Relaxed point defects in BeZnSi2As4 (I-4)

Each is one defect in a periodic cell, named by the atoms that it adds and removes. Nearby atoms may have rearranged, and its site needn't be the most stable one. Unless it was free, the lattice is the bulk crystal's, which may come from another functional.

Ca in place of one Zn atom (As24Be6CaSi12Zn5, charge -2), loosely relaxed in r2SCAN:
48
Lattice="2.7319 -8.1958 -5.4053 2.7319 8.1958 -5.4053 8.1958 -2.7319 5.4053" pbc="T T T"
Zn 5.49 -2.742 -8.168
Ca 4.947 3.172 -7.715
As 6.917 -4.106 -6.761
As 9.496 -1.378 -6.76
As 4.036 -1.401 -6.741
As 6.896 1.394 -6.696
As 3.522 4.523 -5.787
Be 8.236 -2.766 -5.453
Si 5.462 -5.447 -5.436
Si 5.524 -0.055 -5.441
Si 10.875 -0.019 -5.398
Be 2.746 2.551 -5.264
Si 5.518 5.457 -5.232
As 9.594 -4.071 -4.167
As 4.112 -4.004 -4.161
As 12.295 -1.482 -4.198
As 9.508 1.468 -4.178
As 6.847 -6.866 -4.134
As 6.899 -1.477 -4.149
As 4.162 1.298 -4.088
As 6.927 3.99 -4.082
As 4.142 6.981 -4.049
Si 5.475 -2.717 -2.75
Si 10.949 -2.745 -2.761
Zn 8.2 0.036 -2.773
Si 5.482 -8.112 -2.67
Zn 8.213 -5.442 -2.722
Zn 2.678 -0.064 -2.727
Si 5.497 2.698 -2.727
Zn 8.251 5.434 -2.673
As 9.682 -1.291 -1.401
As 9.721 4.028 -1.411
As 9.579 -6.817 -1.254
As 6.776 -4.061 -1.333
As 4.136 -1.39 -1.312
As 1.281 1.348 -1.326
As 6.768 1.319 -1.304
Si 8.213 -2.62 -0.067
Be 5.477 -5.439 -0.044
Be 10.91 -5.432 0.011
Be 5.431 -0.003 -0.014
Si 8.259 2.7 -0.044
As 9.505 -4.116 1.196
As 6.766 -1.288 1.264
As 9.513 1.22 1.358
Si 8.399 -5.638 2.587
Si 8.087 -0.01 2.745
Be 8.214 -2.785 5.357

Ca in place of one Zn atom (As24Be6CaSi12Zn5, charge -1, atomic moments summing to 0.4 μB), loosely relaxed in r2SCAN:
48
Lattice="2.7319 -8.1958 -5.4053 2.7319 8.1958 -5.4053 8.1958 -2.7319 5.4053" pbc="T T T"
Zn 5.48 -2.75 -8.148
Ca 5.02 3.107 -7.757
As 6.92 -4.105 -6.746
As 4.044 -1.401 -6.729
As 9.474 -1.375 -6.741
As 6.932 1.376 -6.661
As 3.505 4.571 -5.995
Si 5.479 -5.47 -5.439
Be 8.226 -2.766 -5.43
Be 2.747 -2.733 -5.403
Si 5.522 -0.048 -5.424
Si 10.895 -0.027 -5.41
Be 2.721 2.592 -5.318
Si 5.514 5.505 -5.305
As 4.15 -4.015 -4.165
As 12.276 -1.502 -4.196
As 6.846 -6.896 -4.132
As 9.564 -4.081 -4.138
As 6.894 -1.47 -4.127
As 4.148 1.352 -4.112
As 9.55 1.437 -4.129
As 6.883 4.011 -4.117
As 4.124 6.954 -4.065
Si 10.94 -2.765 -2.75
Si 5.468 -8.134 -2.673
Zn 8.198 -5.477 -2.708
Si 5.494 -2.735 -2.732
Zn 2.708 -0.034 -2.726
Zn 8.207 0.014 -2.737
Si 5.495 2.712 -2.723
As 9.666 -1.339 -1.371
As 9.62 4.122 -1.402
As 9.601 -6.828 -1.263
As 6.782 -4.094 -1.309
As 4.17 -1.367 -1.323
As 1.29 1.337 -1.321
As 6.776 1.337 -1.309
Be 5.502 -5.451 -0.001
Si 8.221 -2.682 -0.033
Be 5.461 0 -0.013
Si 8.234 2.722 -0.034
As 9.562 -4.167 1.24
As 6.798 -1.294 1.261
As 9.529 1.237 1.335
Si 8.276 -5.514 2.653
Zn 5.447 -2.703 2.682
Si 8.124 -0.014 2.736
Be 8.205 -2.778 5.358

Ca in place of one Zn atom (As24Be6CaSi12Zn5, charge +1, atomic moments summing to 0.6 μB), loosely relaxed in r2SCAN:
48
Lattice="2.7319 -8.1958 -5.4053 2.7319 8.1958 -5.4053 8.1958 -2.7319 5.4053" pbc="T T T"
Zn 5.463 -2.759 -8.125
Ca 5.461 2.744 -7.538
As 6.904 -4.099 -6.727
As 4.025 -1.406 -6.732
As 9.538 -1.438 -6.714
As 7.254 1.053 -6.432
As 3.669 4.443 -6.432
Si 5.456 -5.471 -5.44
Be 8.206 -2.763 -5.423
Si 5.489 -0.103 -5.398
As 6.857 -6.904 -4.161
As 4.132 1.432 -4.185
As 6.803 4.043 -4.181
As 9.54 -4.064 -4.121
As 4.104 -4.04 -4.149
As 6.861 -1.488 -4.084
As 12.28 -1.436 -4.117
As 9.559 1.433 -4.097
As 4.065 6.935 -4.085
Si 5.545 -8.25 -2.759
Zn 2.732 0.023 -2.764
Zn 8.188 -5.494 -2.725
Si 5.462 -2.767 -2.719
Si 10.925 -2.756 -2.744
Zn 8.197 -0.002 -2.719
Si 5.468 2.737 -2.736
As 4.166 -1.335 -1.353
As 9.615 -6.825 -1.308
As 6.769 -4.133 -1.318
As 9.636 -1.362 -1.343
As 1.297 1.346 -1.334
As 6.765 1.356 -1.339
As 9.587 4.183 -1.315
Si 8.199 -2.728 -0.054
Be 10.92 -10.89 -0.016
Si 8.203 -8.203 -0.014
Be 10.935 -5.484 -0.023
Be 5.531 -5.427 0.033
Si 2.712 -2.625 0.002
Be 5.472 0.005 -0.046
Be 10.863 -0.035 0.012
Si 8.184 2.735 -0.037
As 9.586 -4.144 1.236
As 6.824 -1.3 1.24
As 9.537 1.29 1.3
Si 8.153 -5.363 2.631
Zn 5.462 -2.724 2.614
Si 8.164 -0.009 2.695

Ca in place of one Zn atom (As48Be12CaSi24Zn11), relaxed in r2SCAN:
96
Lattice="-8.1958 -8.1958 -5.4053 8.1958 -8.1958 -5.4053 5.4639 -5.4639 10.8106" pbc="T T T"
Ca -0.005 -13.648 -8.102
As 4.041 -12.306 -6.713
As 1.597 -15.189 -6.543
As -1.612 -12.13 -6.53
Be 2.772 -13.653 -5.375
Si -5.462 -10.925 -5.406
Si -0.011 -10.887 -5.375
Si 5.464 -10.929 -5.412
Be 2.723 -8.212 -5.402
As 6.673 -7.064 -4.269
As -1.364 -14.975 -4.118
As 4.11 -14.952 -4.088
As 1.352 -12.38 -4.121
As 6.85 -12.345 -4.117
As 4.032 -9.554 -4.107
As -6.831 -9.494 -4.104
As -1.368 -9.457 -4.085
As -4.077 -6.898 -4.1
As 1.384 -6.898 -4.108
Zn 2.734 -16.399 -2.711
Si 0.002 -13.683 -2.703
Si 5.49 -13.644 -2.707
Zn -2.689 -10.956 -2.718
Zn 2.69 -10.969 -2.696
Zn 8.209 -10.929 -2.704
Si -5.411 -8.251 -2.693
Si 5.405 -8.251 -2.721
Si 0.003 -8.167 -2.687
Zn -2.715 -5.469 -2.7
Zn 2.736 -5.464 -2.703
As 4.153 -17.754 -1.291
As 1.306 -15.051 -1.3
As 6.775 -15.02 -1.308
As -1.277 -12.297 -1.298
As 4.159 -12.292 -1.306
As -4.108 -9.62 -1.295
As 1.292 -9.566 -1.297
As 6.759 -9.583 -1.314
As -1.29 -6.806 -1.274
As 4.161 -6.831 -1.305
As 1.306 -4.11 -1.296
Be 5.454 -16.354 -0.038
Si -2.722 -13.666 -0.007
Si 2.732 -13.666 -0.005
Si 8.201 -13.655 0.011
Be -5.449 -10.936 0.002
Be 0.007 -10.926 -0.002
Be 5.458 -10.931 -0.024
Si 8.206 -8.254 0.026
Si -2.72 -8.198 0.006
Si 2.73 -8.199 -0.001
Be 0.009 -5.453 0.008
Be 5.426 -5.486 0.035
As 6.996 -17.522 1.131
As 1.35 -17.684 1.306
As 4.103 -15.094 1.301
As 9.635 -15.046 1.296
As -4.083 -12.218 1.295
As 1.361 -12.225 1.291
As 6.796 -12.228 1.279
As 9.571 -9.674 1.321
As -1.338 -9.626 1.302
As 4.128 -9.627 1.278
As 1.357 -6.76 1.298
As 4.098 -4.174 1.312
Si 2.682 -16.335 2.713
Si 8.26 -16.345 2.688
Zn 5.463 -13.661 2.697
Zn -0.038 -13.629 2.688
Zn 10.963 -13.624 2.717
Si 8.169 -10.956 2.697
Si -2.728 -10.908 2.701
Si 2.764 -10.934 2.675
Zn 0.017 -8.198 2.709
Zn 5.47 -8.197 2.698
Si 2.718 -5.459 2.709
As 1.381 -14.961 4.103
As 6.898 -15.017 4.096
As -1.439 -12.276 4.114
As 4.033 -12.311 4.104
As 9.46 -12.318 4.096
As 1.482 -9.559 4.079
As 6.896 -9.558 4.105
As 4.036 -6.833 4.098
As 1.434 -4.087 4.119
Be 2.728 -13.652 5.403
Si 0.05 -10.917 5.37
Si 5.468 -10.939 5.398
Si 10.879 -10.94 5.375
Be 2.751 -8.19 5.396
Be 8.197 -8.201 5.4
As 4.091 -9.505 6.689
As 6.84 -6.907 6.696
Si 5.467 -8.218 8.093
As 4.181 -6.836 9.493
Be 5.479 -5.494 10.774
